Relaxed structures from a DFT study of interstitial H at the perfect basal screw dislocation in AlN (P63mc)

They can include metastable forms and reference structures, such as a clean host or a free molecule. Learned potentials proposed many of the starting structures, and made any amorphous part.

The defect in the dipole's cell (Al288HN288, charge -1), relaxed in r2SCAN:
577
Lattice="16.2484 -14.9327 1.5532 16.1962 14.9327 -1.5536 0 0 12.4276" pbc="T T T"
N 22.724 7.191 -0.657
Al 10.131 7.769 -0.59
Al 20.93 7.778 -0.482
N 20.937 9.677 -0.456
N 20.916 4.739 -0.39
Al 11.941 5.287 -0.385
N 11.928 7.18 -0.432
N 17.322 7.194 -0.369
Al 15.528 7.777 -0.358
N 15.532 9.671 -0.355
Al 11.931 10.252 -0.437
Al 17.325 10.263 -0.352
Al 20.88 2.844 -0.268
N 15.531 4.698 -0.286
Al 17.321 5.298 -0.301
N 17.325 12.159 -0.281
Al 15.532 12.748 -0.253
N 11.926 2.194 -0.166
N 17.307 2.21 -0.141
Al 15.523 2.799 -0.143
N 15.553 -0.288 0.106
Al 17.343 0.307 0.071
Al 22.531 0.378 0.134
Al 11.961 0.292 0.154
N 3.777 2.204 0.189
Al 29.056 2.8 0.197
Al 15.563 -2.186 0.256
Al 20.924 -2.228 0.339
N 10.202 -0.306 0.349
N 25.383 2.203 0.35
N 11.966 -2.793 0.354
Al 10.18 -2.191 0.501
Al 7.443 2.792 0.523
N 10.166 -5.263 0.624
Al 22.756 -4.657 0.64
N 22.731 -2.761 0.626
N 7.44 4.685 0.587
Al 25.446 5.279 0.61
N 26.387 -5.271 0.944
Al 6.536 -4.669 0.933
N 9.215 7.172 0.948
Al 23.643 7.766 0.876
N 6.524 -2.768 0.963
Al 23.64 2.82 1.004
N 23.657 4.717 0.958
Al 9.225 5.276 0.956
Al 26.4 -2.172 1.095
N 20.018 7.207 1.088
Al 12.835 7.77 1.129
N 12.841 9.66 1.12
Al 20.026 10.257 1.117
N 28.19 -2.792 1.218
Al 4.733 -2.196 1.177
N 9.178 2.187 1.236
N 12.845 4.691 1.195
Al 20.012 5.314 1.168
N 14.63 7.183 1.196
Al 18.223 7.782 1.178
N 18.228 9.677 1.192
Al 14.631 10.258 1.201
N 26.447 -0.293 1.263
Al 6.483 0.327 1.309
N 19.981 2.252 1.332
N 18.218 4.718 1.258
Al 14.636 5.287 1.255
N 14.638 12.152 1.285
Al 18.227 12.745 1.281
N 4.722 -0.298 1.379
N 31.786 -0.287 1.449
Al 28.187 0.302 1.429
N 14.625 2.203 1.431
Al 12.838 2.797 1.373
Al 18.205 2.815 1.388
Al 1.123 0.307 1.469
H 21.836 0.889 1.476
N 18.263 -0.272 1.639
Al 14.657 0.302 1.644
Al 20.09 0.33 1.581
N 14.653 -12.727 1.682
Al 18.245 -12.13 1.706
N 12.876 -0.297 1.723
N 28.151 2.206 1.739
N 18.26 -10.233 1.846
N 14.663 -2.781 1.828
Al 18.267 -2.17 1.818
Al 4.684 2.81 1.784
N 12.874 -10.236 1.923
Al 14.665 -9.646 1.858
Al 20.051 -9.636 1.933
N 14.661 -7.749 1.918
Al 18.257 -7.157 1.932
N 18.258 -5.266 1.917
Al 14.664 -4.676 1.913
N 20.044 -2.788 1.925
Al 12.872 -2.193 1.878
Al 9.224 0.275 1.896
N 6.438 2.178 1.943
Al 26.359 2.789 1.918
N 20.051 -7.746 2.02
Al 12.865 -7.164 1.99
N 12.87 -5.27 1.999
Al 20.055 -4.675 1.993
N 23.867 -0.338 2.012
N 9.239 -2.774 2.099
N 26.374 4.689 2.12
Al 6.507 5.275 2.13
N 9.244 -7.749 2.172
Al 23.67 -7.162 2.244
N 23.68 -5.265 2.215
Al 9.25 -4.676 2.193
Al 23.7 -2.179 2.212
N 7.456 -5.259 2.462
Al 25.478 -4.68 2.489
Al 7.457 -2.187 2.504
Al 22.737 5.267 2.546
N 22.729 7.179 2.455
Al 10.133 7.762 2.519
N 25.484 -2.797 2.599
N 10.155 4.684 2.556
Al 20.935 7.772 2.628
N 3.822 -2.778 2.73
N 7.505 -0.292 2.715
N 22.695 2.363 2.734
N 20.917 4.754 2.725
Al 11.942 5.284 2.722
N 11.931 7.177 2.675
N 17.324 7.193 2.741
Al 15.529 7.776 2.75
N 20.938 9.674 2.652
Al 11.937 10.245 2.67
Al 29.092 -2.188 2.799
Al 10.152 2.799 2.777
N 15.534 4.698 2.823
Al 17.326 5.297 2.809
N 15.532 9.67 2.753
Al 17.325 10.263 2.755
N 17.326 12.158 2.827
Al 25.449 0.258 2.878
Al 22.556 0.481 2.925
N 11.927 2.194 2.941
Al 20.895 2.867 2.851
Al 15.532 12.747 2.856
N 2.029 -0.289 2.997
N 29.114 -0.293 2.96
Al 3.809 0.313 2.981
Al 30.883 0.305 3.023
N 17.317 2.215 2.971
Al 15.53 2.799 2.967
N 17.346 -12.728 3.235
N 15.568 -0.285 3.212
N 20.909 -0.315 3.25
Al 17.364 0.313 3.171
Al 15.557 -12.133 3.25
Al 11.961 0.293 3.26
N 3.777 2.203 3.295
Al 29.064 2.801 3.302
N 15.568 -10.236 3.395
Al 17.358 -9.641 3.406
N 17.358 -2.771 3.382
Al 15.568 -2.183 3.362
N 20.959 -10.226 3.486
Al 11.964 -9.649 3.504
N 17.357 -7.748 3.478
Al 15.563 -7.158 3.47
N 15.566 -5.263 3.467
Al 17.362 -4.666 3.459
N 11.966 -2.793 3.46
Al 20.974 -2.191 3.48
N 10.202 -0.305 3.456
N 25.424 2.189 3.479
N 11.957 -7.749 3.551
Al 20.963 -7.159 3.591
N 20.969 -5.266 3.565
Al 11.964 -4.685 3.558
Al 10.179 -2.191 3.607
Al 7.442 2.792 3.63
Al 10.161 -7.163 3.71
N 10.167 -5.263 3.731
Al 22.765 -4.664 3.748
N 22.756 -2.777 3.738
N 7.44 4.685 3.694
Al 25.455 5.281 3.724
N 22.755 -7.762 3.772
Al 6.536 -4.67 4.04
Al 23.646 7.766 3.982
N 26.393 -5.282 4.056
N 6.523 -2.769 4.069
N 23.679 4.718 4.101
Al 9.225 5.274 4.064
N 9.217 7.169 4.057
Al 26.413 -2.196 4.201
Al 23.69 2.796 4.19
N 20.019 7.206 4.202
Al 12.835 7.769 4.237
N 12.841 9.658 4.232
Al 20.026 10.258 4.223
N 28.203 -2.801 4.325
Al 4.732 -2.196 4.283
N 9.178 2.188 4.342
N 12.845 4.69 4.302
Al 20.019 5.314 4.285
N 14.63 7.182 4.304
Al 18.224 7.783 4.286
N 18.228 9.677 4.3
Al 14.631 10.257 4.309
N 26.475 -0.317 4.377
Al 6.482 0.327 4.415
N 20.008 2.221 4.449
N 18.228 4.711 4.369
Al 14.636 5.287 4.362
N 14.638 12.151 4.394
Al 18.226 12.745 4.389
N 4.722 -0.298 4.486
Al 28.206 0.298 4.536
N 14.625 2.203 4.536
Al 12.838 2.796 4.479
Al 18.223 2.808 4.499
N 31.787 -0.288 4.56
Al 1.124 0.307 4.578
Al 14.658 0.302 4.746
N 14.66 -12.727 4.789
Al 18.244 -12.13 4.812
N 12.877 -0.297 4.827
N 18.257 -0.28 4.76
Al 20.05 0.32 4.754
N 28.17 2.201 4.849
N 14.663 -2.781 4.932
Al 18.265 -2.18 4.926
Al 4.684 2.81 4.891
N 12.878 -10.235 5.03
N 18.26 -10.233 4.952
Al 14.667 -9.645 4.964
Al 20.051 -9.636 5.039
N 14.663 -7.749 5.023
Al 18.259 -7.155 5.038
N 18.261 -5.262 5.022
Al 14.665 -4.676 5.019
N 20.05 -2.779 5.034
Al 12.872 -2.193 4.983
Al 9.223 0.275 5.001
Al 26.388 2.798 5.024
N 20.052 -7.745 5.126
Al 12.867 -7.163 5.095
N 12.871 -5.269 5.104
Al 20.06 -4.67 5.098
N 6.438 2.178 5.05
N 9.239 -2.774 5.206
N 23.848 -0.327 5.188
N 26.39 4.693 5.229
Al 6.507 5.274 5.237
N 9.248 -7.747 5.28
N 23.683 -5.272 5.324
Al 9.251 -4.676 5.3
Al 23.707 -2.167 5.306
Al 23.671 -7.166 5.352
N 7.457 -5.259 5.569
Al 25.479 -4.685 5.595
Al 7.457 -2.187 5.611
Al 22.734 5.287 5.647
N 22.725 7.19 5.563
Al 10.132 7.764 5.628
N 25.488 -2.805 5.704
N 10.155 4.684 5.664
Al 20.933 7.78 5.736
N 3.821 -2.777 5.837
N 7.504 -0.292 5.821
N 22.672 2.198 5.831
N 20.932 4.722 5.832
Al 11.941 5.285 5.829
N 11.929 7.178 5.783
N 17.323 7.191 5.846
N 20.938 9.678 5.76
Al 11.932 10.248 5.778
Al 29.091 -2.191 5.909
Al 25.472 0.262 5.937
Al 10.151 2.799 5.884
N 15.534 4.698 5.93
Al 17.326 5.294 5.914
Al 15.528 7.776 5.857
N 15.532 9.67 5.862
Al 17.325 10.263 5.863
N 17.324 12.158 5.935
N 11.925 2.194 6.046
Al 20.917 2.818 5.966
Al 15.53 12.747 5.965
N 2.028 -0.289 6.106
N 29.111 -0.296 6.077
Al 3.809 0.314 6.089
Al 30.882 0.304 6.135
N 17.315 2.211 6.074
Al 15.528 2.799 6.071
N 17.348 -12.728 6.342
N 15.558 -0.287 6.318
Al 17.346 0.311 6.281
Al 15.559 -12.134 6.358
N 20.955 -0.29 6.359
Al 11.959 0.292 6.364
Al 22.727 0.332 6.427
N 3.777 2.204 6.403
Al 29.07 2.801 6.414
N 15.569 -10.236 6.502
Al 17.359 -9.641 6.512
N 17.354 -2.775 6.487
Al 15.564 -2.186 6.468
N 20.959 -10.227 6.592
Al 11.975 -9.644 6.612
N 17.357 -7.748 6.583
Al 15.564 -7.158 6.577
N 15.565 -5.264 6.573
Al 17.361 -4.67 6.565
N 11.964 -2.793 6.565
Al 20.97 -2.189 6.584
N 10.2 -0.305 6.561
N 25.417 2.204 6.568
N 11.961 -7.746 6.658
Al 20.963 -7.16 6.697
N 20.968 -5.266 6.67
Al 11.964 -4.686 6.664
Al 10.179 -2.191 6.713
Al 7.442 2.792 6.737
Al 10.163 -7.163 6.818
N 10.167 -5.263 6.838
N 22.751 -2.776 6.836
N 7.44 4.685 6.801
Al 25.451 5.277 6.823
N 22.755 -7.762 6.88
Al 22.764 -4.665 6.85
Al 6.537 -4.668 7.146
Al 23.646 7.774 7.088
N 26.389 -5.278 7.168
N 6.524 -2.768 7.176
N 23.664 4.701 7.19
Al 9.225 5.275 7.171
N 9.215 7.171 7.165
Al 26.402 -2.19 7.301
Al 23.669 2.797 7.257
N 20.019 7.198 7.304
Al 12.833 7.772 7.344
N 12.837 9.663 7.34
Al 20.025 10.261 7.33
N 28.192 -2.796 7.434
Al 4.732 -2.196 7.39
N 9.178 2.188 7.45
N 12.843 4.692 7.409
Al 20.02 5.302 7.383
N 14.628 7.184 7.41
Al 18.225 7.78 7.391
N 18.229 9.676 7.406
Al 14.628 10.259 7.417
N 26.441 -0.306 7.485
Al 6.482 0.327 7.522
N 18.226 4.709 7.474
Al 14.634 5.288 7.468
N 14.63 12.153 7.502
Al 18.226 12.746 7.496
N 4.722 -0.298 7.593
Al 28.188 0.299 7.646
N 14.621 2.203 7.64
N 19.992 2.216 7.555
Al 12.835 2.797 7.585
Al 18.213 2.808 7.604
N 31.783 -0.288 7.671
Al 1.122 0.307 7.687
N 14.663 -12.728 7.898
Al 18.244 -12.131 7.919
N 12.869 -0.298 7.933
N 18.244 -0.285 7.859
Al 14.646 0.302 7.85
Al 20.032 0.32 7.851
N 14.658 -2.783 8.036
Al 18.256 -2.186 8.032
N 28.159 2.204 7.954
Al 4.684 2.811 7.998
N 12.882 -10.235 8.139
N 18.259 -10.234 8.058
Al 14.67 -9.645 8.072
Al 20.05 -9.638 8.145
N 14.663 -7.749 8.13
Al 18.258 -7.158 8.145
N 18.26 -5.265 8.129
Al 14.663 -4.678 8.125
N 20.043 -2.78 8.132
Al 12.868 -2.194 8.089
Al 9.224 0.275 8.108
Al 26.377 2.806 8.123
N 20.051 -7.749 8.231
Al 12.868 -7.162 8.203
N 12.869 -5.269 8.211
Al 20.057 -4.673 8.203
N 23.739 -0.288 8.214
N 6.438 2.178 8.157
N 9.24 -2.773 8.313
N 26.383 4.698 8.333
Al 6.508 5.274 8.344
N 9.243 -7.75 8.386
N 23.679 -5.265 8.432
Al 9.252 -4.674 8.407
Al 23.678 -2.172 8.401
Al 23.67 -7.163 8.46
N 7.457 -5.255 8.676
Al 25.47 -4.672 8.702
Al 7.457 -2.186 8.717
Al 22.726 5.287 8.745
N 22.725 7.189 8.665
Al 10.129 7.771 8.734
N 25.462 -2.777 8.808
N 10.154 4.684 8.771
Al 20.931 7.779 8.839
N 3.821 -2.776 8.944
N 7.504 -0.291 8.928
N 22.652 2.198 8.918
N 20.925 4.722 8.937
Al 11.939 5.287 8.936
N 11.926 7.182 8.889
N 20.937 9.678 8.865
Al 11.927 10.254 8.885
Al 29.083 -2.187 9.017
Al 25.434 0.282 9.032
Al 10.151 2.799 8.992
N 15.53 4.699 9.035
Al 17.322 5.296 9.019
N 17.322 7.192 8.952
Al 15.527 7.777 8.963
N 15.532 9.671 8.967
Al 17.325 10.263 8.969
N 17.324 12.159 9.04
Al 20.898 2.82 9.069
Al 15.53 12.748 9.07
N 2.029 -0.289 9.212
N 29.094 -0.292 9.187
Al 3.81 0.314 9.196
Al 30.871 0.303 9.244
N 11.925 2.194 9.154
N 17.304 2.21 9.176
Al 15.52 2.801 9.176
N 15.54 -0.291 9.418
N 20.925 -0.294 9.443
Al 17.321 0.31 9.377
N 17.347 -12.728 9.451
Al 15.558 -12.135 9.468
Al 11.959 0.292 9.473
N 3.777 2.204 9.51
Al 29.06 2.799 9.522
N 15.568 -10.238 9.611
Al 17.358 -9.644 9.619
N 17.343 -2.783 9.588
Al 15.557 -2.188 9.573
Al 22.685 0.342 9.56
N 20.959 -10.226 9.7
Al 11.972 -9.644 9.718
N 17.355 -7.751 9.689
Al 15.562 -7.16 9.684
N 15.561 -5.267 9.68
Al 17.356 -4.676 9.671
N 11.965 -2.793 9.673
Al 20.947 -2.194 9.693
N 10.201 -0.305 9.669
N 25.395 2.208 9.659
N 11.959 -7.746 9.764
Al 20.963 -7.167 9.801
N 20.968 -5.277 9.77
Al 11.964 -4.686 9.772
Al 10.179 -2.191 9.821
Al 7.443 2.792 9.845
Al 10.161 -7.164 9.923
N 10.167 -5.264 9.945
N 22.737 -2.767 9.939
N 7.44 4.685 9.908
Al 25.448 5.281 9.929
N 22.756 -7.763 9.987
Al 22.756 -4.663 9.957
Al 23.644 7.772 10.194
N 26.382 -5.266 10.273
Al 6.536 -4.667 10.253
N 6.524 -2.767 10.283
Al 23.65 2.817 10.337
N 23.66 4.714 10.283
Al 9.224 5.276 10.277
N 9.213 7.173 10.27
Al 26.386 -2.174 10.412
N 20.017 7.203 10.407
Al 12.833 7.773 10.45
N 12.838 9.664 10.442
Al 20.025 10.26 10.437
N 28.178 -2.787 10.542
Al 4.733 -2.194 10.497
N 12.843 4.692 10.515
Al 20.012 5.31 10.486
N 14.628 7.185 10.516
Al 18.223 7.782 10.497
N 18.228 9.677 10.512
Al 14.629 10.259 10.522
N 26.397 -0.291 10.593
Al 6.483 0.327 10.629
N 9.178 2.187 10.557
N 18.22 4.711 10.578
Al 14.633 5.289 10.575
N 14.632 12.154 10.606
Al 18.226 12.746 10.601
N 4.723 -0.297 10.7
N 14.621 2.202 10.749
N 19.973 2.214 10.653
Al 12.836 2.797 10.693
Al 18.2 2.811 10.707
N 31.784 -0.288 10.774
Al 1.121 0.307 10.792
Al 28.16 0.298 10.757
N 18.197 -0.294 10.944
Al 19.967 0.308 10.915
N 14.655 -12.729 11.005
Al 18.244 -12.13 11.027
N 12.872 -0.298 11.043
Al 14.651 0.3 10.963
N 14.661 -2.782 11.147
Al 18.246 -2.193 11.133
N 28.145 2.203 11.06
Al 4.684 2.811 11.105
N 12.877 -10.237 11.246
N 18.26 -10.233 11.166
Al 14.667 -9.646 11.18
N 14.662 -7.75 11.238
N 18.247 -5.277 11.236
Al 14.663 -4.678 11.234
N 20.017 -2.83 11.216
Al 12.87 -2.194 11.198
Al 9.225 0.275 11.217
Al 26.358 2.794 11.231
Al 20.051 -9.637 11.253
N 20.05 -7.746 11.34
Al 12.866 -7.163 11.311
Al 18.252 -7.164 11.252
N 12.869 -5.27 11.319
Al 20.046 -4.701 11.301
N 23.687 -0.273 11.291
N 6.438 2.178 11.264
N 9.24 -2.773 11.42
N 26.375 4.691 11.439
N 9.243 -7.748 11.493
N 23.675 -5.26 11.538
Al 9.251 -4.675 11.514
Al 23.658 -2.164 11.516
Al 6.507 5.275 11.451
Al 23.669 -7.16 11.566
N 7.456 -5.256 11.781
Al 25.465 -4.663 11.81
Al 7.457 -2.186 11.825
Al 22.722 5.288 11.848
N 25.449 -2.764 11.919
N 10.155 4.684 11.877
N 7.505 -0.291 12.035
N 22.642 2.244 11.971
N 3.821 -2.776 12.05
Al 29.085 -2.185 12.121
Al 10.152 2.799 12.099
Al 25.386 0.276 12.191
N 2.029 -0.289 12.317
N 29.101 -0.291 12.281
Al 3.81 0.314 12.302
Al 30.874 0.305 12.344
N 20.811 -0.39 12.42
N 17.346 -12.728 12.557
Al 15.555 -12.134 12.574
N 15.567 -10.238 12.718
Al 17.357 -9.644 12.728
N 17.352 -2.776 12.705
N 20.959 -10.226 12.807
Al 11.965 -9.648 12.824
N 17.355 -7.752 12.8
Al 15.562 -7.159 12.792
N 15.563 -5.265 12.789
Al 17.359 -4.671 12.782
N 11.957 -7.748 12.871
Al 20.962 -7.161 12.912
N 20.964 -5.268 12.883
Al 11.964 -4.686 12.88
Al 10.16 -7.163 13.031
N 22.754 -7.761 13.093
